Relaxed surfaces of Zr6Mn7 (C2/m)

Miller indices refer to the conventional cell with roughly a = 8.5 Å, b = 5.2 Å, c = 10.1 Å, beta = 106.4°. A slab's termination, or an adsorbate's site, needn't be the most stable one. Unless it was free, the lattice is the bulk crystal's, which may come from another functional.

A (11-1) slab (21 Mn and 18 Zr atoms, net moment 10 μB), relaxed in RPBE:
39
Lattice="5.059 0 0 -0.1676 10.1382 0 0 0 26.3991" pbc="T T F"
Zr 0.198 3.342 7.563
Mn 1.456 5.868 7.721
Mn 3.977 5.93 7.672
Zr 2.621 8.424 7.682
Mn 0.079 10.025 8.121
Zr 2.753 1.101 8.515
Mn 0.162 7.627 8.998
Zr 2.759 3.846 9.392
Mn 0.222 5.103 9.777
Zr 2.757 6.726 10.25
Mn 1.419 9.33 10.249
Zr 0.281 2.056 10.269
Mn 3.902 9.345 10.29
Zr 2.854 1.609 11.771
Mn 1.571 4.489 11.873
Mn 4.112 4.472 11.854
Zr 0.242 7.122 11.931
Mn 2.752 8.684 12.389
Zr 0.221 9.944 12.789
Mn 2.823 6.255 13.2
Zr 0.366 2.567 13.61
Mn 2.893 3.827 14.01
Zr 0.345 5.388 14.468
Mn 1.534 8.038 14.545
Mn 4.075 8.021 14.526
Zr 2.96 0.763 14.628
Zr 0.474 0.316 16.13
Mn 1.743 3.165 16.109
Mn 4.227 3.18 16.15
Zr 2.889 5.784 16.149
Mn 0.365 7.407 16.622
Zr 2.886 8.664 17.007
Mn 0.425 4.883 17.401
Zr 3.061 1.271 17.884
Mn 0.507 2.485 18.278
Zr 3.024 4.087 18.717
Mn 1.669 6.58 18.727
Mn 4.189 6.642 18.679
Zr 0.389 9.169 18.836

A (11-1) slab with C added as an adsorbate (1 C, 42 Mn and 36 Zr atoms, net moment 19.3 μB), relaxed in RPBE with the first 40 atoms held:
79
Lattice="10.118 0 0 -0.1676 10.1382 0 0 0 26.3991" pbc="T T F"
Zr 0.198 3.342 6.313
Zr 5.257 3.342 6.313
Mn 3.977 5.93 6.422
Mn 9.036 5.93 6.422
Zr 2.621 8.424 6.432
Zr 7.68 8.424 6.432
Mn 1.456 5.868 6.471
Mn 6.515 5.868 6.471
Mn 0.079 10.025 6.871
Mn 5.138 10.025 6.871
Zr 2.753 1.101 7.265
Zr 7.812 1.101 7.265
Mn 0.162 7.627 7.748
Mn 5.221 7.627 7.748
Zr 2.759 3.846 8.142
Zr 7.818 3.846 8.142
Mn 0.222 5.103 8.527
Mn 5.281 5.103 8.527
Zr 0.281 2.056 9.019
Zr 5.34 2.056 9.019
Zr 2.757 6.726 9
Zr 7.816 6.726 9
Mn 1.419 9.33 8.999
Mn 3.902 9.345 9.04
Mn 6.478 9.33 8.999
Mn 8.961 9.345 9.04
Zr 2.854 1.609 10.521
Zr 7.913 1.609 10.521
Mn 1.571 4.489 10.623
Mn 4.112 4.472 10.604
Mn 6.63 4.489 10.623
Mn 9.171 4.472 10.604
Zr 0.242 7.122 10.681
Zr 5.301 7.122 10.681
Mn 2.752 8.684 11.139
Mn 7.811 8.684 11.139
Zr 0.221 9.944 11.539
Zr 5.28 9.944 11.539
Mn 2.823 6.255 11.95
Mn 7.882 6.255 11.95
Zr 0.362 2.556 12.36
Zr 5.431 2.57 12.374
Mn 7.946 3.825 12.749
Mn 2.9 3.828 12.753
Zr 0.342 5.394 13.173
Zr 5.406 5.398 13.232
Mn 1.541 8.049 13.292
Mn 4.076 8.032 13.293
Mn 6.589 8.042 13.311
Mn 9.126 8.023 13.283
Zr 8.019 0.748 13.388
Zr 2.958 0.764 13.387
Mn 1.745 3.164 14.822
Zr 0.469 0.317 14.913
Zr 5.537 0.327 14.907
Mn 9.256 3.14 14.86
Mn 4.21 3.2 14.928
Mn 6.814 3.159 14.882
Zr 2.879 5.81 14.909
Zr 7.962 5.775 14.91
Mn 0.369 7.388 15.33
Mn 5.418 7.423 15.432
Zr 7.953 8.641 15.796
Zr 2.88 8.685 15.78
Mn 0.412 4.918 15.888
Mn 5.451 4.884 16.227
Zr 3.016 1.317 16.638
Zr 8.164 1.27 16.661
Mn 0.485 2.676 17.041
Mn 5.581 2.495 17.063
Mn 1.63 6.516 17.444
Mn 9.349 6.479 17.448
Mn 6.77 6.602 17.535
Mn 4.131 6.728 17.508
Zr 8.246 4.099 17.552
Zr 2.791 4.179 17.582
Zr 0.388 9.04 17.613
Zr 5.456 9.25 17.605
C 0.449 4.749 17.776

A (11-1) slab with O added as an adsorbate (42 Mn, 1 O and 36 Zr atoms, net moment 19.6 μB), relaxed in RPBE with the first 40 atoms held:
79
Lattice="10.118 0 0 -0.1676 10.1382 0 0 0 26.3991" pbc="T T F"
Zr 0.198 3.342 6.313
Zr 5.257 3.342 6.313
Mn 3.977 5.93 6.422
Mn 9.036 5.93 6.422
Zr 2.621 8.424 6.432
Zr 7.68 8.424 6.432
Mn 1.456 5.868 6.471
Mn 6.515 5.868 6.471
Mn 0.079 10.025 6.871
Mn 5.138 10.025 6.871
Zr 2.753 1.101 7.265
Zr 7.812 1.101 7.265
Mn 0.162 7.627 7.748
Mn 5.221 7.627 7.748
Zr 2.759 3.846 8.142
Zr 7.818 3.846 8.142
Mn 0.222 5.103 8.527
Mn 5.281 5.103 8.527
Zr 0.281 2.056 9.019
Zr 5.34 2.056 9.019
Zr 2.757 6.726 9
Zr 7.816 6.726 9
Mn 1.419 9.33 8.999
Mn 3.902 9.345 9.04
Mn 6.478 9.33 8.999
Mn 8.961 9.345 9.04
Zr 2.854 1.609 10.521
Zr 7.913 1.609 10.521
Mn 1.571 4.489 10.623
Mn 4.112 4.472 10.604
Mn 6.63 4.489 10.623
Mn 9.171 4.472 10.604
Zr 0.242 7.122 10.681
Zr 5.301 7.122 10.681
Mn 2.752 8.684 11.139
Mn 7.811 8.684 11.139
Zr 0.221 9.944 11.539
Zr 5.28 9.944 11.539
Mn 2.823 6.255 11.95
Mn 7.882 6.255 11.95
Zr 0.366 2.565 12.361
Zr 5.425 2.569 12.368
Mn 2.897 3.828 12.754
Mn 7.957 3.825 12.758
Zr 0.349 5.388 13.215
Zr 5.404 5.388 13.223
Mn 1.54 8.041 13.284
Mn 4.083 8.017 13.276
Mn 6.593 8.037 13.287
Mn 9.139 8.021 13.264
Zr 2.966 0.766 13.388
Zr 8.022 0.763 13.376
Mn 1.751 3.174 14.849
Zr 0.497 0.338 14.888
Zr 5.541 0.317 14.875
Mn 4.197 3.178 14.93
Mn 6.808 3.171 14.852
Mn 9.306 3.182 14.912
Zr 2.882 5.794 14.898
Zr 7.955 5.787 14.89
Mn 0.374 7.407 15.347
Mn 5.429 7.41 15.375
Zr 2.893 8.652 15.75
Zr 7.957 8.665 15.73
Mn 0.422 4.93 16.138
Mn 5.482 4.905 16.167
Zr 8.129 1.28 16.605
Zr 3.09 1.248 16.743
Mn 5.599 2.534 17
Mn 0.511 2.555 17.033
Mn 9.251 6.627 17.413
Mn 4.188 6.71 17.45
Zr 2.965 4.13 17.535
Zr 8.118 4.088 17.453
Mn 1.671 6.612 17.458
Mn 6.732 6.586 17.484
Zr 0.354 9.099 17.564
Zr 5.486 9.177 17.572
O 2.069 2.377 18.191

A (11-1) slab (42 Mn and 36 Zr atoms, net moment 20.1 μB), relaxed in RPBE with the first 40 atoms held:
78
Lattice="10.118 0 0 -0.1676 10.1382 0 0 0 26.3991" pbc="T T F"
Zr 0.198 3.342 6.313
Zr 5.257 3.342 6.313
Mn 3.977 5.93 6.422
Mn 9.036 5.93 6.422
Zr 2.621 8.424 6.432
Zr 7.68 8.424 6.432
Mn 1.456 5.868 6.471
Mn 6.515 5.868 6.471
Mn 0.079 10.025 6.871
Mn 5.138 10.025 6.871
Zr 2.753 1.101 7.265
Zr 7.812 1.101 7.265
Mn 0.162 7.627 7.748
Mn 5.221 7.627 7.748
Zr 2.759 3.846 8.142
Zr 7.818 3.846 8.142
Mn 0.222 5.103 8.527
Mn 5.281 5.103 8.527
Zr 0.281 2.056 9.019
Zr 5.34 2.056 9.019
Zr 2.757 6.726 9
Zr 7.816 6.726 9
Mn 1.419 9.33 8.999
Mn 3.902 9.345 9.04
Mn 6.478 9.33 8.999
Mn 8.961 9.345 9.04
Zr 2.854 1.609 10.521
Zr 7.913 1.609 10.521
Mn 1.571 4.489 10.623
Mn 4.112 4.472 10.604
Mn 6.63 4.489 10.623
Mn 9.171 4.472 10.604
Zr 0.242 7.122 10.681
Zr 5.301 7.122 10.681
Mn 2.752 8.684 11.139
Mn 7.811 8.684 11.139
Zr 0.221 9.944 11.539
Zr 5.28 9.944 11.539
Mn 2.823 6.255 11.95
Mn 7.882 6.255 11.95
Zr 0.369 2.565 12.359
Zr 5.426 2.566 12.363
Mn 2.895 3.828 12.759
Mn 7.954 3.826 12.757
Zr 0.344 5.387 13.214
Zr 5.407 5.39 13.221
Mn 1.536 8.037 13.292
Mn 4.077 8.022 13.278
Mn 6.595 8.037 13.293
Mn 9.134 8.02 13.273
Zr 2.963 0.762 13.379
Zr 8.018 0.761 13.378
Zr 0.475 0.316 14.876
Zr 5.536 0.314 14.882
Mn 1.738 3.164 14.858
Mn 4.223 3.18 14.902
Mn 6.807 3.166 14.858
Mn 9.287 3.18 14.898
Zr 2.884 5.786 14.898
Zr 7.957 5.782 14.899
Mn 0.371 7.402 15.363
Mn 5.424 7.405 15.376
Zr 2.887 8.665 15.755
Zr 7.95 8.658 15.759
Mn 0.428 4.884 16.143
Mn 5.483 4.881 16.154
Zr 3.063 1.275 16.629
Zr 8.119 1.269 16.629
Mn 0.507 2.477 17.017
Mn 5.57 2.502 17.033
Mn 4.186 6.637 17.435
Mn 9.267 6.641 17.426
Zr 2.987 4.09 17.471
Zr 8.122 4.083 17.465
Mn 1.67 6.585 17.47
Mn 6.738 6.57 17.48
Zr 0.394 9.172 17.583
Zr 5.453 9.159 17.585
